Relaxed point defects in ScAgCs2I6 (I4/m)

Each is one defect in a periodic cell, named by the atoms that it adds and removes. Nearby atoms may have rearranged, and its site needn't be the most stable one. Unless it was free, the lattice is the bulk crystal's, which may come from another functional.

One interstitial H atom (Ag5Cs10HI30Sc5, charge +1), loosely relaxed in HSE06:
51
Lattice="0 0 -12.0556 12.4539 4.1513 -6.0278 4.1513 -12.4539 -6.0278" pbc="T T T"
Cs 12.467 -8.265 -21.257
H 7.519 -10.778 -18.076
I 5.956 -10.234 -18.067
Ag 8.563 -7.95 -18.058
I 10.978 -6.533 -18.102
I 14.854 -5.843 -18.12
Sc 12.528 -4.115 -18.084
I 10.166 -2.452 -18.05
I 14.224 -1.796 -18.078
Sc 12.388 3.896 -18.089
I 4.121 -4.185 -15.21
I 12.5 -4.161 -15.18
I 12.46 4.016 -15.217
I 8.283 -8.288 -14.95
Cs 4.149 -8.173 -14.98
Cs 8.3 -4.178 -15.037
Cs 12.427 -0.065 -15.03
Cs 12.47 -8.251 -14.924
I 8.206 0.057 -14.934
I 6.447 -10.533 -12.086
I 10.532 -10.177 -12.095
Ag 12.414 -4.157 -12.054
I 6.491 -2.281 -12.073
I 2.348 -1.746 -12.104
I 10.516 -1.726 -12.087
Sc 8.235 -0.009 -12.058
Ag 12.305 4.079 -12.053
Sc 8.299 -8.342 -12.05
I 6.125 -6.44 -12.02
I 14.648 -6.393 -12.025
I 10.206 -6.11 -12.032
Ag 4.163 -4.18 -12.049
I 5.777 1.757 -12.029
I 9.847 2.384 -12.046
I 8.305 -8.361 -9.156
I 8.226 0.012 -9.185
Cs 4.132 -8.192 -9.139
Cs 8.304 -4.169 -9.075
Cs 12.429 -0.056 -9.101
I 4.095 -4.147 -8.914
I 12.474 -4.109 -8.93
I 12.439 4.088 -8.908
Cs 4.172 -0.107 -8.844
I 6.336 -6.08 -6.075
I 10.592 1.763 -6.059
I 2.28 -6.427 -6.043
Sc 4.088 -4.198 -6.032
I 1.867 -2.336 -6.008
I 6.007 -2.044 -6.03
Ag 8.239 -0.112 -6.015
Cs 4.173 -0.094 -3.237

One interstitial H atom (Ag5Cs10HI30Sc5, atomic moments summing to 0.7 μB), relaxed in HSE06:
51
Lattice="0 0 -12.0556 12.4539 4.1513 -6.0278 4.1513 -12.4539 -6.0278" pbc="T T T"
Cs 12.456 -8.314 -21.06
Sc 4.219 -12.424 -18.051
I 5.943 -10.101 -18.059
Ag 8.321 -8.292 -18.066
I 10.685 -6.448 -18.098
I 14.742 -5.901 -18.096
Sc 12.446 -4.141 -18.075
I 10.133 -2.415 -18.063
I 14.187 -1.829 -18.069
H 12.438 2.386 -17.38
I 4.172 -4.194 -15.196
I 12.453 -4.168 -15.187
Cs 4.145 -8.303 -15.063
Cs 12.454 -8.274 -15.094
Cs 8.288 -4.165 -15.074
Cs 12.475 -0.037 -14.966
I 8.295 -8.269 -14.938
I 8.321 0.012 -14.946
I 2.468 -1.676 -12.154
I 6.543 -10.575 -12.068
I 10.613 -10.057 -12.085
Sc 8.305 -8.288 -12.052
I 10.068 -6.007 -12.054
I 6.564 -2.295 -12.072
I 10.592 -1.798 -12.059
Sc 8.314 -0.008 -12.06
Ag 4.15 -12.435 -12.011
I 14.293 -6.579 -12.004
I 6.004 -6.525 -12.024
Ag 12.481 -4.19 -12.028
Ag 4.15 -4.146 -12.002
I 6.032 1.763 -12.042
I 10.098 2.269 -12.038
I 8.327 -8.316 -9.17
I 8.319 -0.007 -9.164
Cs 8.303 -4.152 -9.065
I 0.051 0.01 -9.109
Cs 12.474 -0.023 -9.092
Cs 4.156 -8.322 -9.033
Cs 4.161 0.027 -9.037
I 4.124 -4.113 -8.916
I 12.449 -4.136 -8.912
I 12.428 4.14 -8.909
I 6.443 -5.906 -6.083
Ag 8.227 -0.052 -6.056
I 2.371 -6.442 -6.046
Sc 4.146 -4.164 -6.017
I 1.882 -2.369 -5.982
I 5.901 -1.861 -6.019
I 10.61 1.766 -6.028
Cs 4.195 0.054 -3.073

One interstitial H atom (Ag5Cs10HI30Sc5, charge -1), relaxed in HSE06:
51
Lattice="0 0 -12.0556 12.4539 4.1513 -6.0278 4.1513 -12.4539 -6.0278" pbc="T T T"
Cs 12.482 -8.27 -21.134
I 16.512 -8.048 -20.993
I 10.669 -6.497 -18.075
Sc 12.418 -4.167 -18.053
I 10.112 -2.444 -18.089
I 14.125 -1.82 -18.083
I 5.958 -10.224 -17.962
Ag 8.243 -8.417 -18.043
I 14.706 -5.874 -18.009
H 12.774 2.305 -16.911
I 4.223 -4.228 -15.252
Cs 8.314 -4.2 -15.161
I 12.395 -4.127 -15.174
Cs 4.105 -8.3 -15.093
Cs 12.367 0.169 -15.147
Cs 12.545 -8.27 -15.024
I 8.36 0.026 -14.976
I 8.254 -8.217 -14.933
I 2.732 -1.62 -12.365
I 6.707 -2.402 -12.174
I 6.465 -10.495 -12.055
I 10.488 -10.035 -12.08
I 9.995 -5.951 -12.06
I 10.706 -1.748 -12.078
Sc 8.341 -0.069 -12.071
I 6.038 1.695 -12.064
Sc 8.243 -8.241 -12.044
I 5.91 -6.516 -11.989
I 14.372 -6.524 -12.027
Ag 12.517 -4.277 -12.018
Ag 4.072 -4.129 -12.007
I 10.057 2.264 -12.029
Ag 12.434 4.111 -11.877
Sc 0.125 -0.37 -11.809
I 8.308 -8.245 -9.153
I 8.238 -0.119 -9.205
Cs 8.297 -4.135 -9.07
Cs 12.48 0.07 -9.073
Cs 4.062 0.064 -9.047
Cs 4.168 -8.454 -8.917
I 12.432 -4.155 -8.895
I 4.15 -4.097 -8.939
I 10.349 1.934 -6.356
I 2.401 -6.442 -6.072
I 6.468 -5.918 -6.139
Sc 4.166 -4.177 -6.052
I 1.907 -2.387 -6.048
I 5.932 -1.844 -6.042
Ag 8.274 -0.052 -6.016
Cs 4.242 0.191 -3.192
I 0.078 -0.013 -2.869
